Relaxed structures from a DFT study of Te on S's site at the I2 stacking fault on (0001) in CdS (P63mc)

They can include metastable forms and reference structures, such as a clean host or a free molecule. Learned potentials proposed many of the starting structures, and made any amorphous part.

A guest at one site (Cd96S95Te), relaxed in r2SCAN:
192
Lattice="12.4917 -7.2121 0 0 14.4242 0 -2.082 -1.202 27.0713" pbc="T T T"
Cd 0.002 0.001 -0.002
S 6.25 -3.609 2.538
S 10.406 -3.604 2.532
S 0 0 2.545
S 4.164 0 2.542
S 8.332 -0.003 2.539
S 2.082 3.607 2.542
S 6.249 3.608 2.53
S 10.404 3.603 2.538
S 0 7.217 2.538
S 4.164 7.216 2.539
S 8.323 7.208 2.538
S 2.082 10.814 2.532
Cd 10.403 -6.007 3.357
Cd 4.165 -2.411 3.358
Cd 8.328 -2.404 3.376
Cd 2.083 1.202 3.376
Cd 6.251 1.205 3.358
Cd 10.41 1.202 3.377
Cd -0.005 4.812 3.359
Cd 4.17 4.811 3.358
Cd 8.327 4.807 3.376
Cd 2.082 8.414 3.376
Cd 6.246 8.414 3.376
Cd -0.001 12.013 3.357
S 10.394 -6.001 5.903
S 4.163 -2.422 5.904
S 8.326 -2.404 5.923
S 2.083 1.202 5.926
S 6.261 1.211 5.904
S 10.41 1.201 5.923
S -0.015 4.816 5.904
S 4.18 4.816 5.904
S 8.329 4.808 5.923
S 2.082 8.412 5.923
S 6.246 8.413 5.923
S 0 12.002 5.903
Cd -0.023 -0.014 6.698
Cd 4.187 -0.014 6.701
Cd 2.082 3.632 6.701
Cd 6.247 -3.607 6.756
Cd 10.408 -3.606 6.758
Cd 8.329 -0.001 6.756
Cd 6.247 3.606 6.76
Cd 10.409 3.605 6.757
Cd 0 7.213 6.757
Cd 4.164 7.213 6.757
Cd 8.327 7.211 6.756
Cd 2.082 10.816 6.757
S -0.04 -0.024 9.244
S 4.204 -0.023 9.246
S 2.083 3.652 9.246
S 6.248 -3.606 9.303
S 10.411 -3.607 9.307
S 8.328 -0.002 9.303
S 6.246 3.605 9.308
S 10.409 3.606 9.303
S 0.001 7.213 9.303
S 4.164 7.212 9.304
S 8.329 7.21 9.303
S 2.083 10.817 9.306
Cd 2.081 1.202 9.899
Cd 10.412 -6.009 10.14
Cd 4.163 -2.405 10.14
Cd 8.328 -2.404 10.138
Cd 6.246 1.203 10.142
Cd 10.41 1.202 10.127
Cd -0.001 4.807 10.142
Cd 4.166 4.806 10.142
Cd 8.329 4.809 10.139
Cd 2.082 8.412 10.138
Cd 6.247 8.413 10.127
Cd 0.003 12.018 10.14
S 10.343 -6.008 12.691
S 4.197 -2.465 12.691
S 8.314 -2.396 12.689
Te 2.084 1.201 12.682
S 6.314 1.204 12.692
S 10.41 1.202 12.677
S 8.344 4.816 12.69
S -0.035 4.866 12.692
S 4.201 4.867 12.693
S 2.083 8.396 12.689
S 6.247 8.413 12.677
S -0.031 11.959 12.69
Cd 8.287 -4.787 13.54
Cd 6.233 -1.194 13.535
Cd 10.37 -1.176 13.54
Cd 8.37 2.425 13.541
Cd 2.082 5.994 13.537
Cd 6.288 6.036 13.542
Cd 10.425 6.018 13.535
Cd -0.001 9.567 13.54
Cd 4.168 9.568 13.54
Cd 2.083 -1.412 13.608
Cd -0.177 2.507 13.608
Cd 4.344 2.51 13.611
S 8.318 -4.799 16.088
S 2.083 -1.245 16.144
S 6.243 -1.201 16.084
S 10.396 -1.197 16.089
S -0.036 2.425 16.145
S 4.203 2.425 16.147
S 8.34 2.414 16.09
S 2.083 6.005 16.085
S 6.262 6.015 16.09
S 10.416 6.012 16.084
S 0.004 9.601 16.089
S 4.162 9.601 16.089
Cd 6.233 -3.604 16.925
Cd 0.003 0.001 16.922
Cd 4.164 0 16.922
Cd 8.319 0.011 16.926
Cd 2.083 3.603 16.922
Cd 10.426 3.609 16.926
Cd -0.004 7.198 16.926
Cd 4.17 7.198 16.926
Cd 8.34 7.223 16.926
Cd 10.374 -3.585 16.967
Cd 6.285 3.628 16.969
Cd 2.083 10.775 16.966
S 6.242 -3.605 19.474
S 10.399 -3.6 19.505
S 0.001 0 19.474
S 4.164 0 19.474
S 8.325 0.004 19.474
S 2.083 3.605 19.474
S 6.258 3.612 19.506
S 10.416 3.608 19.474
S -0.001 7.207 19.474
S 4.166 7.207 19.474
S 8.333 7.216 19.474
S 2.082 10.805 19.504
Cd 8.317 -4.809 20.317
Cd 2.083 -1.203 20.303
Cd 6.244 -1.201 20.307
Cd 10.405 -1.192 20.316
Cd 0.001 2.404 20.303
Cd 4.164 2.404 20.304
Cd 8.341 2.403 20.316
Cd 2.083 6.007 20.307
Cd 6.252 6.021 20.316
Cd 10.413 6.012 20.309
Cd -0.006 9.607 20.318
Cd 4.171 9.607 20.316
S 8.326 -4.809 22.862
S 2.082 -1.202 22.852
S 6.246 -1.201 22.853
S 10.409 -1.2 22.86
S 0 2.403 22.853
S 4.163 2.404 22.853
S 8.332 2.403 22.861
S 2.083 6.009 22.854
S 6.248 6.014 22.861
S 10.411 6.01 22.856
S -0.002 9.615 22.863
S 4.165 9.614 22.86
Cd 6.245 -3.604 23.688
Cd 10.411 -3.606 23.683
Cd 0.001 0.001 23.685
Cd 4.163 0 23.684
Cd 8.325 0 23.689
Cd 2.081 3.605 23.684
Cd 6.246 3.606 23.679
Cd 10.411 3.609 23.693
Cd 0.002 7.21 23.688
Cd 4.163 7.21 23.689
Cd 8.331 7.211 23.693
Cd 2.083 10.82 23.684
S 6.244 -3.605 26.233
S 10.411 -3.606 26.232
S 0 0 26.233
S 4.163 -0.001 26.232
S 8.327 0 26.234
S 2.081 3.606 26.232
S 6.247 3.606 26.227
S 10.409 3.607 26.239
S 0 7.21 26.233
S 4.163 7.211 26.235
S 8.329 7.211 26.239
S 2.083 10.819 26.232
Cd 8.327 -4.806 27.058
Cd 2.081 -1.202 27.065
Cd 6.245 -1.202 27.065
Cd 10.409 -1.202 27.063
Cd 0 2.403 27.065
Cd 4.165 2.405 27.055
Cd 8.325 2.404 27.063
Cd 2.082 6.01 27.065
Cd 6.244 6.008 27.063
Cd 0.001 9.614 27.058
Cd 4.164 9.615 27.063

A guest at one site (Cd96S95Te), relaxed in r2SCAN:
192
Lattice="12.4917 -7.2121 0 0 14.4242 0 -2.082 -1.202 27.0713" pbc="T T T"
Cd 6.246 -3.606 0.004
Cd 10.41 -3.606 0.001
Cd 0 0 0.008
Cd 0 7.212 0.004
Cd 2.082 10.818 0.001
S 6.246 -3.605 2.548
S 10.411 -3.606 2.546
S 4.165 0 2.544
S 8.328 0 2.544
S 2.083 3.607 2.544
S 6.247 3.606 2.543
S 10.408 3.607 2.539
S 0.001 7.211 2.548
S 4.164 7.212 2.544
S 8.328 7.21 2.539
S 2.083 10.819 2.546
S -0.001 -0.001 2.553
Cd 10.405 -6.01 3.375
Cd 4.164 -2.404 3.377
Cd 8.329 -2.405 3.375
Cd 2.084 1.203 3.373
Cd 6.247 1.202 3.375
Cd 10.411 1.204 3.371
Cd 0 4.808 3.377
Cd 4.165 4.808 3.375
Cd 8.329 4.809 3.375
Cd 2.082 8.415 3.375
Cd 6.248 8.413 3.371
Cd -0.002 12.016 3.375
S 10.403 -6.007 5.921
S 4.164 -2.408 5.923
S 8.329 -2.411 5.92
S 2.081 1.201 5.921
S 6.248 1.201 5.921
S 10.416 1.205 5.918
S -0.003 4.81 5.923
S 4.165 4.81 5.921
S 8.332 4.811 5.921
S 2.077 8.418 5.92
S 6.252 8.418 5.918
S -0.001 12.012 5.921
Cd -0.008 -0.005 6.733
Cd 4.164 -0.004 6.746
Cd 8.337 -0.004 6.734
Cd 2.079 3.608 6.746
Cd 6.25 3.608 6.745
Cd 4.165 7.222 6.734
Cd 6.247 -3.606 6.76
Cd 10.411 -3.607 6.761
Cd 10.409 3.605 6.761
Cd 0.001 7.212 6.76
Cd 8.326 7.211 6.761
Cd 2.082 10.819 6.761
S 6.248 -3.6 9.307
S 10.415 -3.61 9.308
S -0.023 -0.014 9.278
S 4.165 -0.002 9.292
S 8.353 -0.014 9.279
S 2.081 3.607 9.293
S 6.248 3.607 9.292
S 10.405 3.602 9.308
S 0.006 7.21 9.307
S 4.165 7.24 9.279
S 8.322 7.21 9.308
S 2.081 10.824 9.308
Cd 10.406 -6.014 10.139
Cd 4.165 -2.4 10.141
Cd 8.334 -2.406 10.138
Cd 2.058 1.188 10.079
Cd 6.27 1.188 10.079
Cd 10.415 1.198 10.139
Cd 0.004 4.807 10.141
Cd 4.165 4.836 10.079
Cd 8.325 4.806 10.141
Cd 2.083 8.42 10.139
Cd 6.245 8.421 10.139
Cd -0.005 12.018 10.139
S 2.042 1.179 12.624
S 6.286 1.18 12.624
S 4.165 4.854 12.624
S 10.409 -6.014 12.686
S 4.164 -2.403 12.692
S 8.332 -2.402 12.686
S 10.411 1.198 12.686
S 0.001 4.808 12.692
S 8.328 4.808 12.692
S 2.086 8.417 12.686
S 6.243 8.417 12.686
S -0.004 12.022 12.686
Cd 4.164 2.404 13.281
Cd 8.328 -4.808 13.511
Cd 2.083 -1.202 13.525
Cd 6.246 -1.202 13.525
Cd 10.411 -1.203 13.532
Cd 0 2.405 13.525
Cd 8.328 2.405 13.525
Cd 2.082 6.01 13.525
Cd 6.247 6.01 13.525
Cd 10.41 6.01 13.532
Cd 0.001 9.616 13.511
Cd 4.164 9.617 13.532
S 8.328 -4.808 16.061
S 2.047 -1.261 16.076
S 6.281 -1.261 16.075
S 10.396 -1.194 16.082
S -0.069 2.403 16.076
Te 4.164 2.405 16.061
S 8.397 2.403 16.075
S 10.424 6.018 16.082
S 2.048 6.07 16.076
S 6.279 6.07 16.076
S 0 9.616 16.061
S 4.164 9.6 16.082
Cd 6.251 -3.651 16.928
Cd 10.367 -3.588 16.928
Cd 0.014 0.008 16.93
Cd 8.314 0.008 16.93
Cd 10.452 3.624 16.928
Cd -0.037 7.24 16.928
Cd 4.164 7.196 16.93
Cd 8.364 7.24 16.928
Cd 2.076 10.773 16.928
Cd 4.164 -0.209 16.989
Cd 1.901 3.71 16.99
Cd 6.428 3.711 16.99
S 6.246 -3.615 19.476
S 10.402 -3.602 19.476
S 0.004 0.003 19.479
S 4.164 -0.039 19.524
S 8.323 0.003 19.478
S 2.048 3.625 19.524
S 6.279 3.625 19.525
S 10.417 3.61 19.476
S -0.007 7.217 19.476
S 4.164 7.207 19.478
S 8.335 7.217 19.476
S 2.081 10.81 19.476
Cd 8.327 -4.808 20.317
Cd 2.065 -1.219 20.335
Cd 6.262 -1.219 20.334
Cd 10.406 -1.2 20.31
Cd -0.023 2.398 20.335
Cd 4.163 2.404 20.253
Cd 8.351 2.398 20.334
Cd 2.075 6.033 20.334
Cd 6.252 6.033 20.334
Cd 10.414 6.012 20.31
Cd 0 9.616 20.317
Cd 4.164 9.612 20.31
S 4.163 2.404 22.821
S 8.328 -4.808 22.863
S 2.075 -1.206 22.877
S 6.251 -1.206 22.876
S 10.41 -1.203 22.858
S -0.006 2.4 22.877
S 8.335 2.401 22.876
S 2.081 6.017 22.876
S 6.246 6.018 22.876
S 10.409 6.01 22.858
S 0 9.616 22.863
S 4.164 9.617 22.858
Cd 6.245 -3.611 23.699
Cd 10.406 -3.602 23.698
Cd -0.006 -0.004 23.704
Cd 4.164 0.009 23.678
Cd 8.333 -0.004 23.702
Cd 2.09 3.601 23.678
Cd 6.237 3.601 23.675
Cd 10.414 3.61 23.699
Cd -0.005 7.214 23.699
Cd 4.163 7.219 23.702
Cd 8.333 7.214 23.699
Cd 2.083 10.813 23.698
S 6.245 -3.607 26.244
S 10.409 -3.605 26.243
S -0.001 -0.001 26.249
S 4.164 0.003 26.229
S 8.328 -0.001 26.246
S 2.084 3.605 26.229
S 6.242 3.604 26.226
S 10.411 3.608 26.244
S -0.001 7.212 26.244
S 4.163 7.213 26.246
S 8.33 7.212 26.244
S 2.083 10.817 26.243
Cd 2.086 -1.201 27.067
Cd 6.242 -1.201 27.068
Cd 0.003 2.407 27.067
Cd 4.164 2.404 27.068
Cd 8.324 2.407 27.063
Cd 2.081 6.006 27.068
Cd 6.247 6.005 27.063

A guest at one site (Cd96S95Te), relaxed in r2SCAN:
192
Lattice="12.4917 -7.2121 0 0 14.4242 0 -2.082 -1.202 27.0713" pbc="T T T"
S 6.244 -3.605 2.541
S 10.41 -3.587 2.521
S 0 0 2.536
S 4.181 -0.009 2.52
S 8.328 0 2.54
S 2.083 3.625 2.52
S 6.248 3.607 2.541
S 10.394 3.596 2.521
S 0.001 7.21 2.541
S 4.164 7.212 2.54
S 8.312 7.203 2.521
S 2.099 10.808 2.52
Cd 10.388 -5.997 3.311
Cd 2.105 1.215 3.311
Cd 0 11.995 3.311
Cd 4.163 -2.403 3.38
Cd 8.325 -2.403 3.374
Cd 6.248 1.204 3.373
Cd 10.411 1.199 3.373
Cd 0 4.806 3.38
Cd 4.167 4.809 3.373
Cd 8.33 4.809 3.38
Cd 2.082 8.411 3.373
Cd 6.244 8.416 3.373
S 10.373 -5.988 5.854
S 4.153 -2.398 5.929
S 8.321 -2.404 5.92
S 2.12 1.224 5.854
S 6.249 1.208 5.92
S 10.414 1.196 5.92
S 0 4.795 5.929
S 4.171 4.808 5.92
S 8.339 4.815 5.929
S 2.079 8.408 5.92
S 6.243 8.42 5.92
S 0 11.977 5.854
Cd 0 0 6.521
Cd 8.328 0 6.746
Cd 4.164 7.212 6.746
Cd 6.238 -3.601 6.756
Cd 10.402 -3.612 6.758
Cd 4.163 0.01 6.758
Cd 2.09 3.6 6.758
Cd 6.254 3.611 6.756
Cd 10.42 3.602 6.758
Cd 0 7.203 6.756
Cd 8.33 7.222 6.758
Cd 2.073 10.814 6.758
S 6.227 -3.595 9.306
S 10.369 -3.552 9.308
Te 0.001 0 9.305
S 4.231 0.008 9.308
S 8.328 0 9.295
S 10.383 3.544 9.308
S 6.266 3.617 9.306
S 2.123 3.66 9.308
S 0 7.19 9.306
S 4.164 7.212 9.295
S 8.261 7.22 9.308
S 2.109 10.756 9.308
Cd 4.144 -2.392 10.142
Cd 0 4.785 10.142
Cd 8.348 4.82 10.142
Cd 10.231 -5.907 10.233
Cd 8.285 -2.379 10.153
Cd 6.289 1.227 10.153
Cd 10.41 1.152 10.154
Cd 2.262 1.306 10.233
Cd 4.207 4.833 10.153
Cd 2.082 8.365 10.153
Cd 6.203 8.439 10.154
Cd 0 11.813 10.233
S 4.158 -2.4 12.692
S 8.313 -2.399 12.703
S 6.258 1.213 12.703
S 10.413 1.186 12.703
S 0 4.801 12.693
S 4.179 4.813 12.702
S 8.334 4.812 12.693
S 2.079 8.399 12.702
S 6.234 8.425 12.703
S 10.373 -5.989 12.767
S 2.12 1.224 12.767
S 0 11.977 12.767
Cd 2.082 -1.202 13.539
Cd 6.234 -1.191 13.535
Cd 10.407 -1.218 13.536
Cd 0 2.404 13.539
Cd 8.343 2.409 13.535
Cd 2.086 5.995 13.535
Cd 6.258 6.021 13.535
Cd 10.41 6.01 13.54
Cd 4.149 9.621 13.535
Cd 8.289 -4.786 13.582
Cd 4.204 2.427 13.582
Cd 0 9.571 13.582
S 8.314 -4.8 16.12
S 2.082 -1.202 16.092
S 6.242 -1.198 16.083
S 10.408 -1.208 16.085
S 0 2.404 16.092
S 4.179 2.413 16.12
S 8.334 2.406 16.084
S 2.084 6.004 16.083
S 6.251 6.014 16.084
S 10.41 6.01 16.092
S 0 9.6 16.12
S 4.158 9.618 16.084
Cd 6.228 -3.596 16.934
Cd 10.411 -3.608 16.93
Cd 0 0 16.926
Cd 4.162 0 16.927
Cd 8.328 0 16.917
Cd 2.081 3.604 16.927
Cd 6.264 3.617 16.936
Cd 10.411 3.608 16.93
Cd 0 7.192 16.934
Cd 4.164 7.212 16.917
Cd 8.33 7.212 16.93
Cd 2.081 10.82 16.929
S 6.242 -3.603 19.478
S 10.41 -3.607 19.476
S 0 0 19.474
S 4.163 -0.001 19.474
S 8.328 0.001 19.465
S 2.081 3.606 19.474
S 6.252 3.61 19.48
S 10.41 3.607 19.476
S 0.001 7.207 19.478
S 4.164 7.211 19.465
S 8.329 7.212 19.476
S 2.081 10.819 19.476
Cd 8.325 -4.807 20.301
Cd 2.081 -1.201 20.306
Cd 6.247 -1.198 20.304
Cd 10.406 -1.203 20.302
Cd 0.001 2.403 20.306
Cd 4.166 2.405 20.296
Cd 8.332 2.401 20.307
Cd 2.086 6.009 20.304
Cd 6.245 6.015 20.307
Cd 10.411 6.011 20.308
Cd 0 9.614 20.301
Cd 4.161 9.613 20.302
S 8.326 -4.808 22.849
S 6.247 -1.201 22.849
S 10.409 -1.201 22.847
S 4.164 2.404 22.843
S 2.084 6.01 22.849
S -0.001 9.614 22.849
S 4.165 9.614 22.847
S 2.083 -1.201 22.852
S 0.002 2.404 22.852
S 8.33 2.402 22.853
S 6.245 6.013 22.853
S 10.41 6.01 22.854
Cd 6.244 -3.605 23.679
Cd 10.409 -3.605 23.673
Cd 0 0 23.684
Cd 4.166 0.002 23.679
Cd 8.328 -0.002 23.683
Cd 2.085 3.606 23.679
Cd 6.244 3.605 23.672
Cd 10.411 3.605 23.683
Cd 0 7.21 23.679
Cd 4.162 7.213 23.683
Cd 8.328 7.213 23.683
Cd 2.083 10.817 23.673
S 6.24 -3.603 26.225
S 10.41 -3.602 26.219
S 0.002 0.001 26.231
S 4.169 0.004 26.226
S 8.329 -0.006 26.228
S 2.088 3.608 26.226
S 6.243 3.604 26.218
S 10.41 3.604 26.231
S 0 7.206 26.225
S 4.159 7.216 26.228
S 8.326 7.213 26.231
S 2.085 10.816 26.219
Cd 8.327 -4.8 27.046
Cd 2.09 -1.205 27.046
Cd 0.001 2.412 27.046
Cd 8.322 2.4 27.046
Cd 6.24 6.007 27.046
Cd 0.007 9.611 27.046
Cd 4.163 -4.807 27.066
Cd -2.082 -1.202 27.058
Cd 6.245 -1.202 27.065
Cd 4.166 2.405 27.066
Cd -2.081 6.008 27.066
Cd 2.082 6.01 27.065

A guest at one site (Cd96S95Te), relaxed in r2SCAN:
192
Lattice="12.4917 -7.2121 0 0 14.4242 0 -2.082 -1.202 27.0713" pbc="T T T"
S 6.227 -3.596 2.546
S 10.371 -3.549 2.541
Te 0 0 2.525
S 4.232 0.005 2.541
S 8.328 0 2.527
S 10.38 3.545 2.541
S 6.264 3.617 2.546
S 2.12 3.662 2.541
S 0 7.191 2.546
S 4.164 7.212 2.527
S 8.26 7.217 2.541
S 2.111 10.757 2.541
Cd 4.144 -2.393 3.385
Cd 8.288 -2.377 3.39
Cd 6.289 1.223 3.39
Cd 10.406 1.154 3.39
Cd 0 4.786 3.385
Cd 4.204 4.835 3.39
Cd 8.347 4.82 3.385
Cd 2.085 8.366 3.389
Cd 6.203 8.435 3.39
Cd 10.231 -5.906 3.459
Cd 2.26 1.305 3.459
Cd -0.001 11.814 3.459
S 4.158 -2.401 5.936
S 8.32 -2.399 5.938
S 6.253 1.207 5.938
S 10.41 1.194 5.938
S -0.001 4.802 5.936
S 4.172 4.813 5.938
S 8.333 4.812 5.936
S 2.081 8.406 5.938
S 6.238 8.419 5.938
S 10.376 -5.991 5.992
S 2.115 1.221 5.992
S 0 11.982 5.992
Cd -0.001 0 6.721
Cd 6.24 -3.602 6.771
Cd 10.403 -3.582 6.796
Cd 4.188 -0.007 6.796
Cd 8.327 0 6.778
Cd 2.088 3.631 6.796
Cd 6.251 3.61 6.772
Cd 10.391 3.589 6.797
Cd 0 7.206 6.771
Cd 4.163 7.213 6.778
Cd 8.303 7.205 6.797
Cd 2.1 10.801 6.797
S 6.246 -3.606 9.319
S 10.41 -3.598 9.338
S -0.001 0.001 9.287
S 4.171 -0.003 9.338
S 8.328 0 9.324
S 2.082 3.615 9.338
S 6.246 3.607 9.32
S 10.402 3.603 9.339
S 0 7.213 9.319
S 4.163 7.214 9.324
S 8.321 7.209 9.339
S 2.088 10.816 9.339
Cd 10.417 -6.013 10.139
Cd 2.075 1.199 10.135
Cd -0.001 12.03 10.139
Cd 4.17 -2.406 10.164
Cd 8.322 -2.402 10.158
Cd 6.251 1.206 10.158
Cd 10.41 1.198 10.158
Cd 0 4.816 10.164
Cd 4.169 4.812 10.158
Cd 8.322 4.806 10.167
Cd 2.08 8.41 10.158
Cd 6.241 8.418 10.158
S 10.412 -6.01 12.691
S 4.164 -2.402 12.709
S 8.326 -2.403 12.704
S 2.079 1.202 12.687
S 6.248 1.205 12.704
S 10.41 1.203 12.704
S 0 4.81 12.709
S 4.166 4.811 12.704
S 8.327 4.809 12.712
S 2.08 8.415 12.704
S 6.245 8.416 12.704
S 0 12.024 12.691
Cd 8.332 -4.81 13.531
Cd 2.079 -1.198 13.53
Cd 6.246 -1.199 13.537
Cd 10.408 -1.201 13.535
Cd 0.001 2.402 13.53
Cd 4.159 2.403 13.526
Cd 8.33 2.404 13.54
Cd 2.083 6.011 13.536
Cd 6.245 6.014 13.54
Cd 10.413 6.013 13.533
Cd -0.001 9.623 13.531
Cd 4.163 9.617 13.535
S 8.328 -4.808 16.079
S 2.081 -1.198 16.078
S 6.246 -1.2 16.082
S 10.409 -1.199 16.08
S 0.001 2.404 16.078
S 4.161 2.404 16.073
S 8.329 2.404 16.086
S 2.082 6.012 16.082
S 6.245 6.013 16.086
S 10.411 6.012 16.081
S -0.001 9.619 16.079
S 4.165 9.617 16.081
Cd 6.246 -3.604 16.914
Cd 10.411 -3.604 16.907
Cd 0 0.002 16.917
Cd 4.164 0.003 16.914
Cd 8.328 -0.001 16.918
Cd 2.083 3.608 16.913
Cd 6.242 3.605 16.908
Cd 10.41 3.609 16.918
Cd 0 7.214 16.913
Cd 4.162 7.215 16.918
Cd 8.329 7.214 16.918
Cd 2.083 10.821 16.908
S 6.241 -3.602 19.46
S 10.41 -3.601 19.453
S 0.002 0.003 19.465
S 4.169 0.005 19.459
S 8.328 -0.005 19.463
S 2.087 3.61 19.459
S 6.241 3.605 19.453
S 10.41 3.606 19.465
S -0.001 7.208 19.46
S 4.158 7.217 19.463
S 8.326 7.215 19.465
S 2.085 10.818 19.453
Cd 8.327 -4.799 20.28
Cd 2.089 -1.203 20.28
Cd 6.245 -1.201 20.3
Cd 10.41 -1.202 20.299
Cd 0.001 2.413 20.28
Cd 4.164 2.406 20.3
Cd 8.321 2.401 20.28
Cd 2.081 6.011 20.299
Cd 6.239 6.008 20.28
Cd 10.41 6.012 20.293
Cd 0.006 9.613 20.28
Cd 4.163 9.619 20.299
S 8.327 -4.787 22.826
S 2.099 -1.21 22.825
S 6.246 -1.201 22.846
S 10.41 -1.203 22.846
S 0 2.425 22.825
S 4.165 2.406 22.846
S 8.311 2.395 22.825
S 2.082 6.011 22.846
S 6.229 6.001 22.825
S 10.41 6.011 22.842
S 0.017 9.607 22.826
S 4.162 9.618 22.846
Cd 0.023 0.015 23.614
Cd 10.41 3.58 23.615
Cd 8.304 7.227 23.614
Cd 6.242 -3.604 23.68
Cd 10.41 -3.606 23.685
Cd 4.166 0.004 23.68
Cd 8.329 -0.002 23.679
Cd 2.085 3.608 23.68
Cd 6.247 3.607 23.685
Cd -0.001 7.21 23.679
Cd 4.162 7.216 23.679
Cd 2.081 10.82 23.685
S 6.238 -3.607 26.226
S 10.409 -3.617 26.234
S 0.039 0.023 26.158
S 4.167 0.007 26.226
S 8.332 -0.006 26.226
S 2.089 3.606 26.226
S 6.255 3.612 26.234
S 10.41 3.561 26.158
S -0.005 7.207 26.226
S 4.161 7.22 26.225
S 8.288 7.235 26.158
S 2.072 10.824 26.234
Cd 10.41 6.011 26.813
Cd 6.246 -1.201 27.05
Cd 2.082 6.011 27.05
Cd 4.156 -4.803 27.067
Cd 8.321 -4.813 27.062
Cd 2.081 -1.193 27.063
Cd 0.007 2.399 27.062
Cd 4.172 2.409 27.067
Cd 8.336 2.401 27.062
Cd -2.082 6.001 27.067
Cd 6.246 6.019 27.062
Cd -0.008 9.613 27.063
